Relaxed point defects in BaAl4Sb2O12 (I4/m)

Each is one defect in a periodic cell, named by the atoms that it adds and removes. Nearby atoms may have rearranged, and its site needn't be the most stable one. Unless it was free, the lattice is the bulk crystal's, which may come from another functional.

Ba in place of one O atom (Al24Ba7O71Sb12, charge -1, atomic moments summing to 0.9 μB), loosely relaxed in r2SCAN:
114
Lattice="-9.8801 0 0 0 -9.8801 0 -4.9401 -4.9401 13.1766" pbc="T T T"
O -8.42 -8.018 0.013
O -8.345 -5.507 0.046
Al -2.224 -3.388 1.305
O -3.867 -2.899 1.309
Al -3.311 -8.478 1.402
Al -8.312 -6.733 1.426
O -2.978 -6.705 1.41
O -3.34 -10.268 1.496
O -6.45 -7.039 1.453
O -6.786 -3.364 1.542
Al -6.553 -1.479 1.454
O -6.607 -9.519 1.562
O -10.145 -6.648 1.791
Ba -9.896 -9.91 1.871
Ba -9.802 -4.163 2.228
Ba -4.866 -5.174 2.481
O -2.242 -4.732 2.541
O -1.734 -2.122 2.572
O -1.979 -8.402 2.937
O -4.545 -8.261 2.883
Al -1.76 -6.519 2.898
O -7.809 -5.392 2.913
Al -3.484 -1.614 2.938
O -5.276 -1.475 2.893
Al -6.387 -8.279 2.959
O -8.275 -7.918 2.964
O -7.752 -1.614 2.975
Al -7.452 -3.535 3.203
O -8.829 -3.473 4.344
O -3.276 -10.364 4.408
O -6.5 -9.37 4.441
Sb -3.309 -8.438 4.412
O -6.363 -6.943 4.446
Sb -8.354 -6.565 4.431
O -2.957 -6.459 4.401
O -10.333 -6.321 4.376
O -3.51 -2.901 4.447
Sb -6.413 -11.281 4.471
Sb -11.451 -3.408 4.531
O -6.309 -3.444 4.521
O -7.783 -11.453 5.893
Al -3.418 -11.489 5.897
O -11.831 -8.327 5.863
O -4.533 -8.257 5.94
Al -6.388 -8.218 5.876
O -8.346 -7.887 5.886
Al -11.516 -6.411 5.86
Al -8.143 -3.477 5.934
O -11.433 -11.867 5.973
O -5.24 -11.375 6.025
O -8.115 -5.341 5.969
O -11.736 -4.609 6.141
Ba -4.865 -4.929 6.324
Ba -9.853 -9.905 6.93
O -10.251 -6.598 7.238
O -9.492 -3.278 7.237
O -3.195 -10.232 7.286
O -6.649 -9.481 7.259
Al -3.271 -8.408 7.334
O -6.471 -6.942 7.312
Al -8.394 -6.587 7.335
O -2.953 -6.546 7.316
O -6.893 -3.391 7.344
Al -6.552 -11.328 7.361
Al -11.376 -3.288 7.39
O -3.418 -2.9 7.366
O -4.479 -8.351 8.739
O -8.427 -7.902 8.75
O -11.332 -11.831 8.807
Sb -3.454 -11.45 8.816
O -7.909 -11.35 8.764
O -5.402 -11.372 8.785
O -11.838 -8.393 8.789
Sb -6.425 -8.266 8.785
Sb -11.491 -6.398 8.762
O -8.35 -5.401 8.755
O -11.419 -4.454 8.809
Sb -8.276 -3.457 8.782
O -6.936 -13.281 10.221
Al -11.35 -13.146 10.232
Al -6.584 -11.35 10.217
Al -13.201 -8.371 10.178
O -6.548 -6.903 10.216
Al -8.443 -6.581 10.178
O -12.845 -6.448 10.207
O -9.502 -13.11 10.3
O -13.235 -12.808 10.253
O -13.091 -10.227 10.333
O -6.687 -9.49 10.3
O -10.287 -6.597 10.292
Ba -9.911 -9.879 10.726
Ba -4.951 -4.901 11.264
O -4.644 -8.139 11.422
O -5.259 -11.598 11.464
O -8.266 -5.281 11.524
O -8.412 -7.835 11.634
O -11.551 -4.54 11.563
Al -8.23 -13.327 11.691
O -11.43 -11.896 11.734
Al -13.329 -11.514 11.737
O -7.87 -11.462 11.663
O -11.928 -8.271 11.67
Al -6.472 -8.192 11.672
Al -11.58 -6.366 11.677
Sb -13.323 -8.268 13.05
O -6.907 -13.493 13.112
O -9.421 -13.338 13.127
Sb -6.467 -11.436 13.126
O -6.595 -9.337 13.118
O -6.57 -6.921 13.132
O -10.427 -6.361 13.1
Sb -8.516 -6.435 13.066
O -12.832 -6.252 13.137
Sb -11.361 -13.302 13.153

Ba in place of one O atom (Al24Ba7O71Sb12, charge -3, atomic moments summing to 0.9 μB), loosely relaxed in r2SCAN:
114
Lattice="-9.8801 0 0 0 -9.8801 0 -4.9401 -4.9401 13.1766" pbc="T T T"
Al -2.182 -3.369 1.344
O -3.827 -2.873 1.317
Al -3.317 -8.481 1.417
O -6.356 -7.051 1.358
Al -8.212 -6.684 1.425
O -2.986 -6.704 1.401
O -6.643 -3.256 1.416
Al -6.503 -1.439 1.422
O -3.29 -10.268 1.493
O -6.575 -9.526 1.512
O -10.164 -6.686 1.786
Ba -9.848 -9.806 1.906
Ba -9.801 -4.259 2.334
Ba -4.875 -5.193 2.421
O -7.58 -5.281 2.549
O -2.294 -4.705 2.584
O -1.699 -2.116 2.606
O -4.585 -8.334 2.843
O -8.205 -7.964 2.799
Al -1.861 -6.504 2.945
O -7.733 -1.648 2.926
Al -3.458 -1.597 2.948
O -5.244 -1.412 2.881
O -2.052 -8.385 2.966
Al -6.416 -8.272 2.951
Al -7.352 -3.568 3.078
O -8.679 -3.567 4.322
Sb -6.416 -11.305 4.443
O -3.274 -10.356 4.427
O -6.553 -9.398 4.436
Sb -3.415 -8.428 4.424
O -6.329 -6.976 4.426
O -3.27 -6.459 4.411
Sb -8.406 -6.448 4.419
O -10.726 -6.254 4.387
O -6.186 -3.433 4.391
O -3.493 -2.883 4.45
Sb -11.464 -3.433 4.558
O -7.795 -11.483 5.871
Al -3.431 -11.486 5.904
O -11.925 -8.303 5.878
Al -6.456 -8.212 5.862
Al -11.65 -6.392 5.875
O -11.445 -11.861 5.997
O -5.255 -11.376 6.018
O -4.602 -8.339 5.989
O -8.326 -7.878 5.96
Al -8.154 -3.499 5.968
O -7.974 -5.269 6.181
O -11.844 -4.584 6.175
Ba -4.959 -4.965 6.282
Ba -9.86 -9.842 6.898
O -10.282 -6.581 7.232
O -3.203 -10.239 7.301
O -6.685 -9.499 7.282
Al -3.313 -8.419 7.35
Al -8.384 -6.574 7.344
O -9.511 -3.266 7.252
Al -6.563 -11.322 7.361
O -6.439 -6.963 7.363
O -3.012 -6.547 7.356
Al -11.405 -3.277 7.401
O -6.872 -3.322 7.379
O -3.452 -2.894 7.377
O -11.343 -11.836 8.809
Sb -3.473 -11.454 8.823
O -7.933 -11.344 8.793
O -5.416 -11.348 8.798
O -11.842 -8.401 8.797
O -4.48 -8.39 8.784
Sb -6.428 -8.286 8.802
O -8.433 -7.903 8.784
Sb -11.497 -6.408 8.764
O -8.358 -5.405 8.803
O -11.426 -4.459 8.811
Sb -8.273 -3.462 8.788
O -6.926 -13.284 10.224
Al -11.345 -13.148 10.22
O -13.241 -12.826 10.243
Al -6.591 -11.356 10.236
Al -13.198 -8.388 10.22
O -6.53 -6.924 10.24
Al -8.434 -6.594 10.197
O -12.846 -6.464 10.214
O -9.494 -13.121 10.305
O -13.083 -10.243 10.337
O -6.685 -9.497 10.331
O -10.287 -6.611 10.295
Ba -9.894 -9.888 10.725
Ba -4.939 -4.923 11.276
O -5.255 -11.621 11.458
O -4.619 -8.159 11.481
O -8.223 -5.288 11.526
O -11.546 -4.552 11.532
Al -8.202 -13.331 11.695
O -11.405 -11.909 11.692
Al -13.324 -11.544 11.726
O -7.86 -11.468 11.68
O -11.92 -8.284 11.686
Al -6.442 -8.201 11.703
O -8.4 -7.842 11.652
Al -11.578 -6.38 11.675
O -6.874 -13.493 13.12
O -9.387 -13.373 13.105
Sb -11.334 -13.317 13.118
O -13.33 -12.942 13.135
Sb -13.275 -8.295 13.134
O -6.54 -6.912 13.136
Sb -8.483 -6.433 13.072
O -10.388 -6.318 13.062
O -12.826 -6.249 13.104
Sb -6.43 -11.444 13.16
O -13.279 -10.447 13.158
O -6.58 -9.33 13.159

Al in place of one O atom (Al25Ba6O71Sb12, charge +1), loosely relaxed in r2SCAN:
114
Lattice="-9.8801 0 0 0 -9.8801 0 -4.9401 -4.9401 13.1766" pbc="T T T"
O -1.976 -8.398 -0.001
O -4.476 -8.298 -0.001
O -8.411 -7.68 -0.001
Sb -1.636 -6.404 -0.001
O -1.518 -4.448 -0.001
Sb -8.504 -3.718 -0.001
O -1.471 -1.959 -0.001
Sb -3.426 -1.581 -0.001
O -3.312 -10.242 1.525
O -6.657 -9.504 1.477
Al -3.304 -8.387 1.456
O -6.54 -6.946 1.521
O -10.249 -6.548 1.517
O -2.921 -6.499 1.495
O -6.888 -3.411 1.452
Al -1.516 -3.302 1.485
O -3.407 -2.913 1.48
Al -6.694 -1.49 1.451
Al -8.436 -6.695 1.584
O -9.559 -3.198 1.632
Ba -9.936 -9.982 1.893
Ba -4.872 -5.067 2.707
O -5.355 -1.641 2.838
O -2.008 -8.346 2.911
O -4.585 -8.211 2.853
Al -1.64 -6.43 2.946
O -8.239 -5.339 2.852
O -1.714 -4.574 2.871
O -1.602 -1.998 2.938
O -7.902 -1.573 2.915
Al -3.507 -1.647 2.944
Al -6.441 -8.282 2.954
O -8.376 -7.936 2.955
Al -8.267 -3.473 2.958
Sb -6.557 -11.382 4.391
O -3.414 -10.36 4.389
O -6.521 -9.433 4.393
Sb -3.348 -8.418 4.391
O -6.447 -6.939 4.392
Sb -8.42 -6.559 4.423
O -10.363 -6.506 4.395
O -2.972 -6.437 4.393
O -6.941 -3.483 4.39
O -9.438 -3.401 4.406
Sb -11.388 -3.345 4.402
O -3.5 -2.977 4.397
Al -3.482 -11.534 5.836
Al -6.439 -8.262 5.848
Al -11.54 -6.434 5.85
O -11.454 -11.896 5.872
O -5.335 -11.566 5.927
O -7.894 -11.445 5.864
O -11.902 -8.345 5.868
O -4.585 -8.22 5.916
O -8.352 -7.893 5.879
O -8.229 -5.325 5.938
O -11.575 -4.581 5.927
Al -8.266 -3.468 5.852
Ba -4.963 -4.95 6.337
Ba -9.903 -9.89 6.831
O -3.289 -10.265 7.236
O -6.634 -9.521 7.247
O -10.274 -6.625 7.247
Al -6.6 -11.374 7.325
Al -3.326 -8.408 7.323
O -6.513 -6.955 7.302
Al -8.422 -6.594 7.339
O -2.954 -6.504 7.309
O -6.962 -3.405 7.306
Al -11.38 -3.322 7.326
O -9.525 -3.279 7.258
O -3.413 -2.954 7.295
O -11.386 -11.879 8.782
Sb -3.48 -11.499 8.75
O -7.914 -11.376 8.781
O -5.423 -11.447 8.78
O -11.88 -8.423 8.784
Sb -6.447 -8.284 8.772
O -4.498 -8.34 8.768
O -8.439 -7.917 8.777
Sb -11.498 -6.443 8.782
O -8.354 -5.419 8.786
O -11.462 -4.493 8.78
Sb -8.287 -3.478 8.784
Al -11.382 -13.222 10.22
O -13.316 -12.875 10.218
Al -6.581 -11.369 10.228
Al -13.206 -8.412 10.217
O -6.541 -6.938 10.237
Al -8.446 -6.587 10.231
O -6.949 -13.286 10.264
O -9.526 -13.15 10.321
O -13.179 -10.279 10.321
O -6.654 -9.513 10.303
O -10.295 -6.58 10.336
O -12.842 -6.512 10.258
Ba -9.813 -10.009 10.467
Ba -4.994 -5.04 11.28
O -4.618 -8.137 11.543
Al -13.375 -11.633 11.59
O -8.251 -5.301 11.649
Al -8.244 -13.327 11.718
O -11.48 -11.884 11.655
O -5.309 -11.487 11.657
O -7.862 -11.438 11.68
O -11.829 -8.349 11.72
Al -6.455 -8.242 11.689
O -8.347 -7.852 11.695
Al -11.635 -6.428 11.722
O -11.598 -4.563 11.697
Sb -11.351 -13.146 13.175
Al -10.587 -8.729 13.171
O -10.377 -6.714 13.175
O -12.907 -6.537 13.175

Al in place of one O atom (Al25Ba6O71Sb12, charge +3), loosely relaxed in r2SCAN:
114
Lattice="-9.8801 0 0 0 -9.8801 0 -4.9401 -4.9401 13.1766" pbc="T T T"
O -1.29 -4.509 0.189
Al -3.292 -8.443 1.446
Al -1.589 -3.031 1.434
Al -6.588 -1.484 1.424
O -3.27 -10.276 1.503
O -6.633 -9.477 1.481
Al -8.296 -6.86 1.519
O -6.479 -6.936 1.457
O -10.188 -6.597 1.479
O -2.892 -6.488 1.482
O -3.405 -2.928 1.457
O -6.908 -3.372 1.56
Al -9.914 -4.863 1.739
O -9.553 -3.153 1.666
Ba -9.872 -9.949 1.862
Ba -4.938 -4.912 2.539
O -8.415 -5.312 2.711
O -4.546 -8.221 2.836
O -1.494 -4.602 2.804
O -5.317 -1.63 2.848
O -2.005 -8.366 2.898
Al -6.374 -8.27 2.947
O -8.331 -7.945 2.943
O -1.583 -1.962 2.931
Al -3.496 -1.622 2.939
O -7.851 -1.464 2.93
Al -1.749 -6.527 3.003
Al -8.136 -3.296 2.98
O -6.447 -6.869 4.316
O -3.434 -3.005 4.343
Sb -6.506 -11.326 4.408
O -3.399 -10.366 4.387
O -6.451 -9.384 4.401
Sb -3.351 -8.43 4.404
Sb -8.419 -6.585 4.425
O -10.358 -6.53 4.353
O -2.981 -6.421 4.372
O -6.896 -3.456 4.373
O -9.384 -3.369 4.368
Sb -11.33 -3.301 4.415
Al -3.445 -11.528 5.84
O -11.88 -8.335 5.839
Al -8.22 -3.45 5.846
O -11.415 -11.87 5.859
O -5.29 -11.571 5.92
O -7.852 -11.424 5.854
Al -6.412 -8.247 5.866
O -4.567 -8.181 5.916
O -8.316 -7.897 5.865
Al -11.513 -6.432 5.853
O -8.218 -5.315 5.891
O -11.514 -4.573 5.888
Ba -4.923 -4.95 6.332
Ba -9.869 -9.885 6.881
O -3.262 -10.25 7.219
O -6.591 -9.517 7.244
O -10.23 -6.628 7.224
O -9.491 -3.264 7.231
Al -6.566 -11.37 7.322
Al -3.288 -8.394 7.321
O -6.488 -6.949 7.291
Al -8.383 -6.583 7.335
O -2.909 -6.491 7.29
O -6.934 -3.399 7.291
Al -11.34 -3.314 7.321
O -3.365 -2.946 7.271
Sb -3.446 -11.487 8.731
O -11.351 -11.866 8.77
O -7.888 -11.357 8.771
O -5.39 -11.449 8.767
O -11.84 -8.422 8.754
Sb -6.405 -8.286 8.772
O -4.461 -8.326 8.76
O -8.39 -7.918 8.777
Sb -11.452 -6.439 8.766
O -8.306 -5.406 8.768
O -11.407 -4.492 8.751
Sb -8.263 -3.461 8.767
Al -11.346 -13.21 10.18
O -13.276 -12.877 10.19
Al -6.565 -11.35 10.19
Al -13.17 -8.404 10.197
O -6.487 -6.942 10.239
Al -8.38 -6.59 10.203
O -12.783 -6.499 10.236
O -6.933 -13.255 10.267
O -9.501 -13.153 10.304
O -13.162 -10.287 10.314
O -6.582 -9.507 10.33
O -10.226 -6.615 10.307
Ba -9.852 -9.871 10.565
Ba -4.926 -5.037 11.209
Al -13.349 -11.663 11.555
O -11.795 -8.365 11.605
O -4.532 -8.163 11.588
O -8.205 -5.324 11.61
O -11.569 -4.563 11.629
Al -8.236 -13.366 11.67
O -11.45 -11.864 11.68
O -5.294 -11.497 11.663
O -7.89 -11.403 11.672
Al -6.349 -8.21 11.692
O -8.275 -7.919 11.724
Al -11.525 -6.45 11.695
Sb -11.297 -13.212 13.122
O -13.325 -12.704 13.135
Sb -6.608 -11.411 13.11
Sb -13.079 -8.583 13.086
Sb -8.441 -6.535 13.124
O -6.896 -13.358 13.169
O -9.369 -13.248 13.154
O -6.417 -6.88 13.155
O -12.826 -6.543 13.163
O -10.362 -6.486 13.153

Al in place of one O atom (Al25Ba6O71Sb12, charge +5), loosely relaxed in r2SCAN:
114
Lattice="-9.8801 0 0 0 -9.8801 0 -4.9401 -4.9401 13.1766" pbc="T T T"
O -8.325 -5.404 0.004
O -1.417 -4.454 0.059
O -1.462 -2.009 0.075
Al -6.647 -1.454 1.348
Al -3.327 -8.391 1.428
Al -8.396 -6.627 1.436
O -2.922 -6.495 1.45
Al -1.683 -3.293 1.431
O -3.323 -10.264 1.541
Ba -9.953 -9.667 1.531
O -6.691 -9.536 1.507
O -6.512 -6.973 1.462
O -10.242 -6.666 1.52
O -7.177 -3.363 1.527
O -3.432 -2.866 1.576
Ba -4.91 -5.12 2.495
O -4.596 -8.208 2.828
O -8.229 -5.376 2.839
O -1.681 -4.609 2.756
O -5.531 -1.692 2.822
O -2.025 -8.357 2.89
Al -6.455 -8.262 2.912
O -8.364 -7.928 2.889
Al -1.632 -6.498 2.903
O -10.9 -2.164 2.88
Al -3.722 -1.567 2.906
Al -8.029 -3.66 3.097
O -8.211 -1.627 3.053
O -3.468 -10.346 4.33
O -2.968 -6.387 4.347
Sb -11.497 -3.536 4.343
O -3.464 -2.89 4.313
Al -9.593 -1.757 4.286
Sb -6.629 -11.326 4.422
O -6.546 -9.425 4.369
Sb -3.361 -8.376 4.359
O -6.447 -6.95 4.362
Sb -8.43 -6.646 4.393
O -10.364 -6.468 4.368
O -9.398 -3.564 4.378
O -6.878 -3.457 4.464
O -11.061 -11.785 5.456
O -8.271 -11.41 5.58
Al -3.541 -11.437 5.796
O -11.895 -8.339 5.813
Al -6.434 -8.259 5.846
Al -11.516 -6.471 5.831
O -5.413 -11.522 5.927
O -4.583 -8.22 5.888
O -8.344 -7.933 5.876
O -8.17 -5.382 5.907
O -11.563 -4.573 5.938
Al -8.228 -3.592 5.919
Ba -4.949 -5.002 6.326
Ba -9.916 -9.722 7.135
O -3.233 -2.836 7.128
O -3.243 -10.239 7.181
O -6.638 -9.551 7.237
O -10.234 -6.621 7.219
O -9.493 -3.333 7.242
O -6.972 -3.288 7.246
Al -3.312 -8.381 7.281
O -6.484 -6.986 7.295
Al -8.374 -6.598 7.334
O -2.92 -6.494 7.274
Al -11.302 -3.351 7.374
Al -6.494 -11.349 7.463
O -11.292 -11.856 8.727
Sb -3.374 -11.457 8.738
O -11.841 -8.414 8.726
O -4.468 -8.344 8.733
Sb -11.456 -6.433 8.747
O -5.324 -11.471 8.804
O -7.866 -11.356 8.794
Sb -6.414 -8.3 8.781
O -8.392 -7.913 8.788
O -8.26 -5.4 8.759
O -11.445 -4.487 8.782
Sb -8.267 -3.455 8.802
Al -13.15 -8.413 10.125
Al -11.342 -13.194 10.229
O -13.227 -12.811 10.189
Al -8.364 -6.579 10.214
O -12.775 -6.527 10.232
O -6.926 -13.267 10.257
O -9.495 -13.149 10.32
Al -6.534 -11.371 10.256
O -13.103 -10.251 10.29
O -6.582 -9.519 10.325
O -6.475 -6.97 10.269
O -10.21 -6.597 10.274
Ba -9.792 -9.939 10.714
Ba -4.9 -4.946 11.096
O -5.283 -11.551 11.639
O -11.775 -8.341 11.625
O -4.528 -8.227 11.589
Al -11.45 -6.41 11.63
O -8.199 -5.32 11.632
O -11.559 -4.584 11.632
Al -8.227 -13.34 11.72
O -11.428 -11.891 11.683
Al -13.323 -11.545 11.668
O -7.841 -11.423 11.71
Al -6.397 -8.247 11.717
O -8.299 -7.893 11.748
Sb -13.095 -8.454 12.986
Sb -11.36 -13.222 13.148
O -13.343 -12.838 13.137
O -6.922 -13.358 13.169
O -9.42 -13.284 13.164
Sb -6.515 -11.372 13.164
O -12.912 -6.482 13.167
O -10.376 -6.549 13.159
Sb -8.412 -6.518 13.151

Al in place of one O atom (Al25Ba6O71Sb12, charge -1), loosely relaxed in r2SCAN:
114
Lattice="-9.8801 0 0 0 -9.8801 0 -4.9401 -4.9401 13.1766" pbc="T T T"
Sb -6.478 -8.35 0
O -1.9 -8.442 0
O -4.382 -8.222 0
Al -0.485 -7.368 -0.001
O -8.245 -5.479 0
Sb -3.438 -5.38 0
O -1.683 -4.477 0
Sb -8.214 -3.5 0
O -1.447 -1.968 -0.001
O -5.389 -1.567 0
Sb -3.439 -1.598 0
O -7.865 -1.514 0
Al -3.236 -8.389 1.422
Al -1.446 -3.295 1.448
O -3.272 -10.27 1.541
O -6.922 -3.412 1.512
O -9.483 -3.308 1.52
O -3.373 -2.96 1.476
Al -6.541 -1.501 1.483
O -10.167 -6.608 1.577
Al -8.312 -6.523 1.572
O -2.968 -6.478 1.553
O -6.493 -6.89 1.666
O -6.597 -9.617 1.765
Ba -9.776 -9.949 1.987
Ba -5.107 -4.948 2.81
O -1.626 -4.564 2.843
O -1.966 -8.321 2.888
O -4.533 -8.234 2.874
Al -1.573 -6.414 2.863
O -8.185 -5.288 2.948
O -1.532 -2.018 2.908
O -5.286 -1.762 2.901
Al -3.441 -1.653 2.94
Al -6.393 -8.272 2.962
O -8.319 -7.898 3.001
Al -8.242 -3.459 2.966
O -7.873 -1.618 2.975
Sb -6.518 -11.365 4.415
O -3.347 -10.356 4.381
Sb -3.3 -8.395 4.37
Sb -8.388 -6.567 4.445
O -10.33 -6.494 4.393
O -2.938 -6.414 4.396
O -6.887 -3.482 4.448
Sb -11.34 -3.355 4.383
O -9.394 -3.382 4.417
O -3.437 -2.981 4.396
O -6.473 -9.422 4.454
O -6.393 -6.914 4.474
O -11.398 -11.89 5.846
Al -3.435 -11.528 5.82
O -11.847 -8.345 5.848
Al -11.501 -6.426 5.823
O -5.289 -11.56 5.941
O -7.849 -11.441 5.892
Al -6.38 -8.245 5.872
O -4.525 -8.217 5.924
O -8.311 -7.892 5.917
O -11.519 -4.572 5.917
Al -8.212 -3.472 5.867
O -8.193 -5.325 5.961
Ba -4.912 -4.962 6.387
Ba -9.852 -9.902 6.79
O -3.252 -10.265 7.215
O -10.229 -6.619 7.235
O -6.578 -9.512 7.259
Al -3.272 -8.412 7.309
O -6.459 -6.95 7.33
O -2.909 -6.501 7.284
O -6.908 -3.405 7.328
Al -11.32 -3.304 7.305
O -9.466 -3.276 7.253
O -3.37 -2.952 7.26
Al -6.561 -11.367 7.353
Al -8.376 -6.588 7.355
O -11.333 -11.854 8.703
Sb -3.448 -11.507 8.731
O -11.827 -8.422 8.728
O -11.413 -4.481 8.722
O -7.879 -11.354 8.779
O -5.39 -11.434 8.783
Sb -6.4 -8.294 8.793
O -4.454 -8.321 8.76
O -8.378 -7.921 8.78
Sb -11.456 -6.424 8.762
O -8.289 -5.416 8.795
Sb -8.241 -3.456 8.806
Al -11.333 -13.212 10.215
O -13.259 -12.836 10.176
O -13.125 -10.228 10.229
Al -13.182 -8.398 10.21
O -12.812 -6.558 10.201
Al -8.381 -6.593 10.236
O -6.906 -13.26 10.289
O -9.473 -13.174 10.302
Al -6.514 -11.354 10.313
O -6.566 -9.503 10.332
O -6.472 -6.957 10.267
O -10.226 -6.702 10.276
Ba -10.048 -9.889 10.366
Ba -4.834 -5.009 11.19
O -11.537 -4.677 11.413
O -11.433 -11.83 11.512
Al -13.252 -11.462 11.604
O -5.228 -11.546 11.599
O -7.91 -11.418 11.623
O -8.213 -5.329 11.635
O -11.862 -8.352 11.665
Al -6.386 -8.235 11.728
O -4.543 -8.246 11.656
O -8.313 -7.9 11.7
Al -11.48 -6.442 11.694
Al -8.177 -13.329 11.754

Al in place of one O atom (Al25Ba6O71Sb12, charge -3), loosely relaxed in r2SCAN:
114
Lattice="-9.8801 0 0 0 -9.8801 0 -4.9401 -4.9401 13.1766" pbc="T T T"
O -8.387 -8.02 0
O -1.162 -4.053 0.037
O -1.519 -1.708 0.002
Sb -8.374 -3.238 0.064
Al -9.984 -5.068 1.177
O -6.448 -6.897 1.441
Al -1.726 -3.094 1.422
O -3.504 -2.914 1.422
O -6.525 -9.473 1.55
Al -3.349 -8.442 1.488
Al -8.299 -6.773 1.487
O -6.794 -3.283 1.506
Al -6.522 -1.423 1.467
O -3.35 -10.255 1.554
O -3.051 -6.639 1.605
O -10.133 -6.845 1.729
Ba -9.86 -9.781 1.934
O -8.544 -4.98 2.275
O -1.452 -4.698 2.299
Ba -4.868 -4.976 2.556
O -1.55 -1.957 2.787
O -4.572 -8.328 2.896
O -8.188 -7.947 2.903
Al -1.656 -6.526 2.94
O -7.841 -1.559 2.924
O -5.288 -1.547 2.873
O -2.017 -8.406 2.98
Al -6.386 -8.232 3.028
Al -7.964 -3.46 3.022
Al -3.444 -1.628 3.007
Sb -6.468 -11.35 4.421
O -3.33 -10.342 4.441
Sb -3.367 -8.401 4.439
O -6.184 -6.968 4.445
O -10.48 -6.504 4.449
O -3.043 -6.406 4.415
Sb -8.398 -6.347 4.443
O -6.705 -3.499 4.401
O -9.168 -3.353 4.394
O -3.606 -2.907 4.387
O -6.51 -9.426 4.452
Sb -11.281 -3.539 4.451
Al -3.424 -11.571 5.836
O -11.435 -11.936 5.917
O -7.826 -11.442 5.872
O -11.896 -8.337 5.908
Al -6.414 -8.192 5.851
O -8.295 -7.81 5.898
Al -11.545 -6.439 5.905
Al -8.189 -3.456 5.898
O -5.288 -11.492 5.98
O -4.554 -8.288 6.003
O -8.183 -5.225 6.221
O -11.608 -4.672 6.235
Ba -4.909 -4.96 6.28
Ba -9.863 -9.89 6.868
Al -6.569 -11.34 7.338
O -3.224 -10.273 7.27
O -6.643 -9.493 7.265
O -10.257 -6.72 7.302
O -6.894 -3.35 7.344
O -9.506 -3.184 7.265
Al -3.294 -8.438 7.371
O -6.458 -6.943 7.369
Al -8.393 -6.587 7.367
O -2.979 -6.564 7.38
Al -11.375 -3.31 7.371
O -3.417 -2.941 7.354
O -11.357 -11.837 8.812
Sb -3.464 -11.474 8.795
O -7.903 -11.353 8.77
O -5.408 -11.396 8.762
O -4.47 -8.366 8.801
Sb -6.413 -8.296 8.804
O -8.402 -7.942 8.821
Sb -11.48 -6.422 8.796
O -8.392 -5.431 8.826
O -11.405 -4.478 8.836
Sb -8.291 -3.483 8.758
O -11.856 -8.428 8.85
O -6.983 -13.343 10.21
Al -11.364 -13.167 10.237
O -13.236 -12.853 10.231
Al -6.596 -11.391 10.182
O -6.523 -6.897 10.234
Al -8.422 -6.608 10.232
O -9.538 -13.159 10.273
O -13.173 -10.261 10.347
Al -13.189 -8.384 10.259
O -10.265 -6.689 10.342
O -12.791 -6.448 10.263
O -6.584 -9.499 10.368
Ba -9.959 -9.834 10.651
Ba -4.952 -4.896 11.3
O -5.339 -11.816 11.426
O -8.014 -11.507 11.524
O -4.552 -7.978 11.499
O -8.31 -5.319 11.575
O -11.492 -4.544 11.613
Al -8.313 -13.382 11.654
O -11.469 -11.868 11.716
Al -13.435 -11.585 11.697
Al -6.346 -8.102 11.695
O -8.283 -7.868 11.739
Al -11.53 -6.385 11.721
O -11.946 -8.297 11.777
Sb -6.705 -11.47 13.043
O -7.012 -13.446 13.124
O -13.567 -10.485 13.13
O -10.356 -6.448 13.147
O -9.421 -13.275 13.151
Sb -11.349 -13.229 13.171
Sb -8.439 -6.456 13.153
O -12.786 -6.223 13.175
